LiIrTe2 (R-3m)

LiIrTe2 was built from NaIrS2 (R-3m; itself a constructed crystal) by replacing Na by Li, then replacing S by Te.

Method
Our DFT code relaxed the cell in r2SCAN, with our DFT code's soft PAW datasets, plane waves to 500 eV, Gaussian smearing of 0.02 eV. That geometry also served for RPA@r2SCAN (VASP). A copy was also relaxed with the hybrid HSE06 (our DFT code) and PBEsol (our DFT code).

Computing times, on virtual CPUs of a shared AMD EPYC server
Method | k-points | One run
r2SCAN (our DFT code) | 9×9×9 | 37 s on 1 CPU
PBEsol (our DFT code) | 9×9×9 | 23 s on 1 CPU
r2SCAN+D3(BJ) (our DFT code) | 9×9×9 | 25 s on 1 CPU
DSH (VASP) | 5×5×5 | not given
HSE06 (our DFT code) | 4×4×4 | 32 s on 1 CPU
RPA@r2SCAN (VASP) | n/a | not given
One run is the wall time to compute the 4-atom cell from scratch, at fixed geometry with those k-points, plus any analysis of its bands, orbitals and charges, which differs between methods. One run of DSH (VASP) leaves out the run for its permittivity. Semilocal runs correct the energies, forces and stresses of HSE06 (our DFT code) for a coarse k-mesh, and a single run's time leaves them out. The RPA's time for a cell covers about twenty starts of its program, on the primitive cell and several k-meshes, which count as one run.

Spin-orbit coupling is left out of the properties listed below, though the crystal holds Ir and Te. The RPA's numerical error is about 5 meV per atom in a crystal with a clear gap and 15 in one without, or at times three times that, so it doesn't resolve smaller differences. The HSE06 k-mesh is coarse, which can put its gap about 0.05 eV off.

Properties
Property | r2SCAN | HSE06 | PBEsol | RPA@r2SCAN
Band gap (eV) | 0.66 | 1.00 | 0.33 | n/a
Formation energy (eV/atom) | −0.506 | −0.587 | −0.397 | −0.494
Volume per atom (Å³) | 23.31 | 23.09 | 22.58 | n/a
Bulk modulus (GPa) | n/a | 48 | 46 | n/a
Harmonic-mean electron mass (m_e) | 0.469 | 0.436 | 0.474 | n/a
Harmonic-mean hole mass (m_e) | 0.70 | 0.56 | 0.46 | n/a
Shear modulus (GPa) | n/a | 22 | 22 | n/a

In r2SCAN the gap is indirect; the valence edge is mainly Te p.

Stability
At 0 K, r2SCAN finds no imaginary vibration at the zone centre, though BEEF-vdW in the program VASP finds it unstable, with imaginary vibration at the zone centre (down to 193i cm⁻¹).

Structure
The crystal is trigonal (R-3m). Its primitive cell in POSCAR format:
LiIrTe2
1.0
2.0091 3.4799 0
-2.0091 3.4799 0
0 -2.32 6.669
Li Te Ir
1 2 1
Direct
0 0 0
0.2343 0.2343 0.7029
0.7657 0.7657 0.2971
0.5 0.5 0.5

Li has 6 Te at 3.05 Å.